Relaxed surfaces of As2Si3H6 (I-43m)

Miller indices refer to the conventional cell with roughly a = 9.3 Å. A slab's termination, or an adsorbate's site, needn't be the most stable one. Unless it was free, the lattice is the bulk crystal's, which may come from another functional.

A (100) slab (12 As, 36 H and 18 Si atoms), relaxed in r2SCAN:
66
Lattice="9.4151 0 0 0 9.4151 0 0 0 30.163" pbc="T T F"
H 0.853 0.853 6.986
H 8.562 8.562 6.986
Si 0 0 7.854
As 7.936 1.479 8.935
As 1.479 7.936 8.935
H 3.376 0.902 9.515
H 0.902 3.376 9.515
H 8.513 6.039 9.515
H 6.039 8.513 9.515
Si 2.562 0.019 10.392
Si 0.019 2.562 10.392
Si 9.396 6.853 10.392
Si 6.853 9.396 10.392
H 5.933 0.804 11.22
H 8.611 3.482 11.22
H 0.804 5.933 11.22
H 3.482 8.611 11.22
H 3.854 3.854 11.643
H 5.561 5.561 11.643
As 1.473 1.473 11.888
As 7.942 7.942 11.888
Si 4.708 4.708 12.51
Si 0 0 12.982
As 6.182 3.233 13.605
As 3.233 6.182 13.605
H 8.561 0.854 13.85
H 0.854 8.561 13.85
H 3.853 1.274 14.229
H 1.274 3.853 14.229
H 8.141 5.562 14.229
H 5.562 8.141 14.229
Si 4.708 2.142 15.081
Si 2.142 4.708 15.081
Si 7.274 4.708 15.081
Si 4.708 7.274 15.081
H 5.562 1.274 15.934
H 8.141 3.853 15.934
H 1.274 5.562 15.934
H 3.853 8.141 15.934
H 0.854 0.854 16.313
H 8.561 8.561 16.313
As 3.233 3.233 16.558
As 6.182 6.182 16.558
Si 0 0 17.181
Si 4.708 4.708 17.653
As 7.942 1.473 18.275
As 1.473 7.942 18.275
H 5.561 3.854 18.52
H 3.854 5.561 18.52
H 3.482 0.804 18.943
H 0.804 3.482 18.943
H 8.611 5.933 18.943
H 5.933 8.611 18.943
Si 6.853 0.019 19.771
Si 9.396 2.562 19.771
Si 0.019 6.853 19.771
Si 2.562 9.396 19.771
H 6.039 0.902 20.648
H 8.513 3.376 20.648
H 0.902 6.039 20.648
H 3.376 8.513 20.648
As 1.479 1.479 21.228
As 7.936 7.936 21.228
Si 0 0 22.309
H 8.562 0.853 23.177
H 0.853 8.562 23.177

A (411) slab (20 As, 60 H and 30 Si atoms), relaxed in r2SCAN with the first 68 atoms held:
110
Lattice="13.315 0 0 -6.6575 14.1227 0 0 0 29.6341" pbc="T T F"
As 2.087 2.061 11.408
As 11.228 2.061 11.408
H 6.658 7.852 11.378
H -3.032 10.851 11.993
H 3.032 10.851 11.993
H 6.658 10.129 12.183
Si -4.843 13.981 12.194
Si 4.843 13.981 12.194
Si 6.658 8.701 12.599
As 0 10.891 12.667
H -1.825 4.712 13.005
H 1.825 4.712 13.005
Si 0 8.56 13
H -3.626 13.687 12.996
H 3.626 13.687 12.996
H 4.833 5.272 13.203
H 8.482 5.272 13.203
Si 1.815 3.28 13.404
Si 11.5 3.28 13.404
As 6.658 13.233 13.495
H 6.658 0.007 13.598
As 4.571 8.338 13.627
As 8.744 8.338 13.627
H -1.207 8.271 13.817
H 1.207 8.271 13.817
H 3.032 3.005 14.212
H 10.283 3.005 14.212
H 6.658 2.283 14.402
Si 4.843 6.135 14.413
Si 8.472 6.135 14.413
Si 6.658 0.856 14.818
As 0 3.045 14.886
Si 0 0.714 15.219
H 3.626 5.841 15.215
H 9.689 5.841 15.215
H -4.833 10.989 15.224
H 4.833 10.989 15.224
H -1.825 11.549 15.422
H 1.825 11.549 15.422
Si 4.843 9.557 15.623
Si 8.472 9.557 15.623
As 6.658 5.387 15.714
As 4.571 0.492 15.846
As 8.744 0.492 15.846
H 0 6.283 15.817
H 1.207 0.425 16.037
H 12.108 0.425 16.037
H -3.626 9.282 16.431
H 3.626 9.282 16.431
H 0 8.56 16.621
Si -1.815 12.412 16.632
Si 1.815 12.412 16.632
Si 0 7.132 17.037
As 6.658 9.322 17.105
H 4.833 3.143 17.443
H 8.482 3.143 17.443
Si 6.658 6.99 17.438
H -3.032 12.118 17.434
H 3.032 12.118 17.434
H 1.825 3.703 17.641
H 11.49 3.703 17.641
Si 4.843 1.711 17.842
Si 8.472 1.711 17.842
As 0 11.663 17.933
As -2.087 6.769 18.065
As 2.087 6.769 18.065
H 5.45 6.701 18.256
H 7.865 6.701 18.256
H 0 9.425 6.946
H 0 11.689 7.782
Si 0 10.257 8.178
H -1.714 6.844 8.714
H 1.714 6.844 8.714
H 0 1.439 9.21
As -2.091 9.881 9.194
As 2.091 9.881 9.194
H 0 3.765 9.85
Si -1.791 7.671 9.947
Si 1.791 7.671 9.947
Si 0 2.373 10.367
H -3.032 7.311 10.68
H 3.032 7.311 10.68
H -1.813 12.537 10.763
H 1.813 12.537 10.763
H -4.841 13.121 10.982
H 4.841 13.121 10.982
Si -1.814 11.11 11.181
Si 1.814 11.11 11.181
As 0 6.943 11.289
H 3.628 1.427 18.65
H 9.687 1.427 18.65
Si -1.812 4.567 18.85
Si 1.812 4.567 18.85
As 6.658 1.482 19.325
H 3.028 4.283 19.657
H 10.287 4.283 19.657
H -1.939 9.393 19.729
H 1.939 9.393 19.729
Si 0 13.273 19.651
Si -1.836 7.954 20.082
Si 1.836 7.954 20.082
As 0 3.815 20.15
H -1.206 12.982 20.469
H 1.206 12.982 20.469
H -3.022 7.583 20.9
H 3.022 7.583 20.9
As 0 7.759 21.541
Si 0 5.427 21.868
H -1.206 5.137 22.685
H 1.206 5.137 22.685

A (111) slab (16 As, 48 H and 24 Si atoms), relaxed in r2SCAN with the first 41 atoms held:
88
Lattice="13.315 0 0 6.6575 11.5311 0 0 0 27.5578" pbc="T T F"
Si 13.315 2.096 11.39
Si 8.472 10.483 11.39
Si 18.158 10.483 11.39
H 6.658 0.343 11.629
H 3.626 5.594 11.629
H 9.689 5.594 11.629
As 4.571 2.639 11.774
As 8.744 2.639 11.774
As 6.658 6.253 11.774
H 12.108 2.804 11.891
H 14.522 2.804 11.891
H 8.482 9.084 11.891
H 18.148 9.084 11.891
H 9.689 11.175 11.891
H 16.941 11.175 11.891
H 13.315 5.581 12.376
H 11.49 8.741 12.376
H 15.14 8.741 12.376
As 0 0 12.464
Si 13.315 5.592 13.862
Si 11.5 8.735 13.862
Si 15.13 8.735 13.862
Si 4.843 2.796 14.108
Si 8.472 2.796 14.108
Si 6.658 5.939 14.108
H 13.315 4.187 14.347
H 10.283 9.438 14.347
H 16.347 9.438 14.347
As 11.228 6.483 14.492
As 15.402 6.483 14.492
As 13.315 10.097 14.492
H 4.833 1.396 14.609
H 8.482 1.396 14.609
H 3.626 3.487 14.609
H 9.689 3.487 14.609
H 5.45 6.648 14.609
H 7.865 6.648 14.609
H 1.825 1.053 15.094
H 11.49 1.053 15.094
H 6.658 9.424 15.094
As 6.658 3.844 15.182
H 1.73 0.999 6.916
H 11.585 0.999 6.916
H 6.658 9.533 6.916
Si 1.794 1.036 8.401
Si 11.521 1.036 8.401
Si 6.658 9.459 8.401
H 3.033 1.751 8.803
H 10.282 1.751 8.803
H 6.658 8.029 8.803
As 13.315 2.413 9.058
As 8.747 10.325 9.058
As 17.883 10.325 9.058
H 6.658 1.745 9.659
H 4.84 4.893 9.659
H 8.475 4.893 9.659
Si 6.658 1.749 11.146
Si 4.843 4.891 11.146
Si 8.472 4.891 11.146
Si 1.814 1.047 16.58
Si 11.501 1.047 16.58
Si 6.658 9.437 16.58
Si 11.501 6.64 16.826
Si 15.129 6.64 16.826
Si 13.315 9.782 16.826
H 3.028 1.748 17.074
H 10.287 1.748 17.074
H 6.658 8.035 17.074
As 13.315 2.409 17.205
As 8.744 10.327 17.205
As 17.887 10.327 17.205
H 11.489 5.24 17.325
H 15.141 5.24 17.325
H 10.283 7.329 17.325
H 16.347 7.329 17.325
H 12.109 10.492 17.325
H 14.521 10.492 17.325
As 13.315 7.687 17.903
Si 13.315 2.091 19.537
Si 8.469 10.485 19.537
Si 18.161 10.485 19.537
H 12.109 2.801 20.037
H 14.521 2.801 20.037
H 8.48 9.086 20.037
H 18.15 9.086 20.037
H 9.687 11.175 20.037
H 16.943 11.175 20.037
As 0 0 20.616
